Relaxed structures: Fm-3m HfC(100) on P4/nmm NdOBr(001)

8 cells of HfC(100) on 5 of NdOBr(001), with [010] along [120]; the film is strained by −2.3% and −2.3% in the plane and +0.9% along its normal. The learned potential PET-MAD placed the film on the substrate, for up to three pairs of terminations. DFT then relaxed up to 6 Å on each side of the interface, with the rest of the substrate held and the rest of the film rigid, and the same atoms of each slab alone.

The interface (30 Br, 40 C, 40 Hf, 30 Nd and 30 O atoms), relaxed in r2SCAN+rVV10:
170
Lattice="4.0469 8.0938 0 -8.0938 4.0469 0 0 0 48" pbc="T T F"
Br -6.072 4.049 7.372
Br -2.025 4.049 7.372
Br 2.022 4.049 7.372
Br -2.025 8.096 7.372
Br 2.022 8.096 7.372
Nd -4.046 2.024 9
Nd 0.001 2.024 9
Nd -4.046 6.071 9
Nd 0.001 6.071 9
Nd -4.046 10.118 9
O -2.019 2.025 10.236
O -8.09 4.048 10.238
O -4.043 4.048 10.238
O 0.004 4.049 10.238
O -6.066 6.071 10.236
O -2.019 6.071 10.236
O 2.028 6.071 10.236
O -4.043 8.095 10.238
O 0.004 8.095 10.238
O -2.019 10.118 10.236
Nd -6.069 4.049 11.478
Nd -2.022 4.049 11.478
Nd 2.025 4.049 11.478
Nd -2.022 8.096 11.478
Nd 2.025 8.096 11.478
Br -4.047 2.023 13.012
Br 0 2.023 13.012
Br -4.047 6.07 13.012
Br 0 6.07 13.012
Br -4.047 10.117 13.012
Br -6.07 4.047 15.124
Br -2.023 4.047 15.124
Br 2.023 4.047 15.124
Br -2.023 8.094 15.124
Br 2.023 8.094 15.124
Nd -4.047 2.023 16.638
Nd 0 2.023 16.638
Nd -4.047 6.07 16.638
Nd 0 6.07 16.638
Nd -4.047 10.117 16.638
O 0 0 17.818
O -2.023 2.023 17.818
O -4.047 4.047 17.818
O 0 4.047 17.818
O -6.07 6.07 17.818
O -2.023 6.07 17.818
O 2.023 6.07 17.818
O -4.047 8.094 17.818
O 0 8.094 17.818
O -2.023 10.117 17.818
Nd -6.07 4.047 18.998
Nd -2.023 4.047 18.998
Nd 2.023 4.047 18.998
Nd -2.023 8.094 18.998
Nd 2.023 8.094 18.998
Br -4.047 2.023 20.513
Br 0 2.023 20.513
Br -4.047 6.07 20.513
Br 0 6.07 20.513
Br -4.047 10.117 20.513
Br -6.07 4.047 22.624
Br -2.023 4.047 22.624
Br 2.023 4.047 22.624
Br -2.023 8.094 22.624
Br 2.023 8.094 22.624
Nd 0.003 2.024 24.13
Nd -4.046 6.073 24.131
Nd 0.001 6.068 24.127
Nd -4.049 10.118 24.128
Nd -4.047 2.024 24.157
O 0 0 25.312
O -2.013 2.021 25.323
O 0.001 4.043 25.311
O -4.044 4.057 25.323
O -6.065 6.071 25.312
O -2.021 6.07 25.312
O 2.019 6.07 25.311
O -4.047 8.1 25.312
O -0.002 8.082 25.321
O -2.035 10.12 25.321
Nd 2.024 4.048 26.497
Nd -6.075 4.057 26.487
Nd -2.012 4.051 26.488
Nd -2.032 8.09 26.488
Nd 2.027 8.084 26.489
Br -0.009 10.109 28.016
Br 0.083 1.998 28.092
Br -0.024 5.983 28.099
Br -4.007 6.154 28.09
Br -4.135 10.157 28.097
C -0.978 3.118 31.343
C -5.021 5.12 31.348
C -1.978 6.145 31.35
C 1.067 7.168 31.34
C -6.024 8.166 31.305
C -2.976 9.17 31.344
Hf -1.98 1.09 31.44
C -4 2.098 31.389
Hf -6.02 3.104 31.444
C -8.047 4.119 31.35
Hf -2.994 4.117 31.443
Hf 0.042 5.141 31.386
Hf -7.044 6.139 31.392
Hf -3.997 7.146 31.393
Hf -0.961 8.172 31.44
Hf -5.003 10.194 31.387
C 0.05 5.133 33.65
C -5.012 10.187 33.65
C -1.974 1.085 33.666
Hf -4 2.097 33.714
C -6.027 3.108 33.668
Hf -0.959 3.113 33.699
Hf -8.048 4.12 33.698
C -2.989 4.123 33.668
Hf -5.016 5.138 33.7
C -7.037 6.147 33.651
Hf -1.976 6.144 33.698
Hf 1.062 7.149 33.698
C -4.004 7.155 33.651
Hf -6.024 8.168 33.683
C -0.965 8.165 33.666
Hf -2.995 9.175 33.699
Hf -1.977 1.085 36.012
C -4 2.097 36.012
Hf -6.024 3.109 36.012
C -0.965 3.109 36.012
C -8.047 4.12 36.012
Hf -2.989 4.12 36.012
C -5.012 5.132 36.012
Hf 0.047 5.132 36.012
Hf -7.036 6.144 36.012
C -1.977 6.144 36.012
Hf -4 7.156 36.012
C 1.058 7.156 36.012
C -6.024 8.167 36.012
Hf -0.965 8.167 36.012
C -2.989 9.179 36.012
Hf -5.012 10.191 36.012
Hf -4 2.097 38.304
Hf -0.965 3.109 38.304
Hf -8.047 4.121 38.304
Hf -5.012 5.133 38.304
Hf -1.976 6.144 38.304
Hf 1.059 7.156 38.304
Hf -6.023 8.168 38.304
Hf -2.988 9.179 38.304
C -1.978 1.083 38.365
C -6.025 3.107 38.365
C -2.99 4.118 38.365
C 0.045 5.13 38.365
C -7.037 6.142 38.365
C -4.002 7.153 38.365
C -0.966 8.165 38.365
C -5.013 10.189 38.365
Hf -1.977 1.085 40.584
Hf -6.024 3.108 40.584
Hf -2.989 4.12 40.584
Hf 0.046 5.132 40.584
Hf -7.036 6.143 40.584
Hf -4.001 7.155 40.584
Hf -0.965 8.167 40.584
Hf -5.012 10.19 40.584
C -4 2.095 40.675
C -0.965 3.107 40.675
C -8.047 4.118 40.675
C -5.012 5.13 40.675
C -1.977 6.142 40.675
C 1.058 7.154 40.675
C -6.024 8.165 40.675
C -2.989 9.177 40.675

The strained slab of Fm-3m HfC(100) alone (40 C and 40 Hf atoms), relaxed in r2SCAN+rVV10:
80
Lattice="4.0469 8.0938 0 -8.0938 4.0469 0 0 0 22.4" pbc="T T F"
C -3.999 2.099 6.527
C -0.964 3.11 6.526
C -8.046 4.122 6.527
C -5.011 5.134 6.526
C -1.975 6.145 6.527
C 1.06 7.157 6.526
C -6.022 8.169 6.527
C -2.987 9.181 6.526
Hf -1.975 1.087 6.607
Hf -6.022 3.111 6.607
Hf -2.987 4.122 6.607
Hf 0.048 5.134 6.607
Hf -7.034 6.146 6.607
Hf -3.999 7.158 6.607
Hf -0.964 8.169 6.607
Hf -5.01 10.193 6.607
C -1.975 1.087 8.847
C -6.022 3.111 8.847
C -2.987 4.122 8.847
C 0.048 5.134 8.847
C -7.034 6.146 8.847
C -3.999 7.158 8.847
C -0.964 8.169 8.847
C -5.011 10.193 8.847
Hf -3.999 2.099 8.888
Hf -0.964 3.111 8.888
Hf -8.046 4.122 8.888
Hf -5.01 5.134 8.888
Hf -1.975 6.146 8.888
Hf 1.06 7.158 8.888
Hf -6.022 8.169 8.888
Hf -2.987 9.181 8.888
Hf -1.975 1.087 11.2
C -3.999 2.099 11.2
Hf -6.022 3.111 11.2
C -0.964 3.111 11.2
C -8.046 4.123 11.2
Hf -2.987 4.123 11.2
C -5.01 5.134 11.2
Hf 0.048 5.134 11.2
Hf -7.034 6.146 11.2
C -1.975 6.146 11.2
Hf -3.999 7.158 11.2
C 1.06 7.158 11.2
C -6.022 8.17 11.2
Hf -0.963 8.17 11.2
C -2.987 9.181 11.2
Hf -5.01 10.193 11.2
Hf -3.998 2.1 13.492
Hf -0.963 3.111 13.492
Hf -8.045 4.123 13.492
Hf -5.01 5.135 13.492
Hf -1.975 6.146 13.492
Hf 1.06 7.158 13.492
Hf -6.022 8.17 13.492
Hf -2.986 9.182 13.492
C -1.976 1.085 13.553
C -6.023 3.109 13.553
C -2.988 4.121 13.553
C 0.047 5.132 13.553
C -7.035 6.144 13.553
C -4 7.156 13.553
C -0.965 8.168 13.553
C -5.012 10.191 13.553
Hf -1.976 1.087 15.772
Hf -6.022 3.11 15.772
Hf -2.987 4.122 15.772
Hf 0.048 5.134 15.772
Hf -7.034 6.146 15.772
Hf -3.999 7.157 15.772
Hf -0.964 8.169 15.772
Hf -5.011 10.193 15.772
C -3.999 2.097 15.863
C -0.964 3.109 15.863
C -8.046 4.121 15.863
C -5.01 5.132 15.863
C -1.975 6.144 15.863
C 1.06 7.156 15.863
C -6.022 8.168 15.863
C -2.987 9.179 15.863
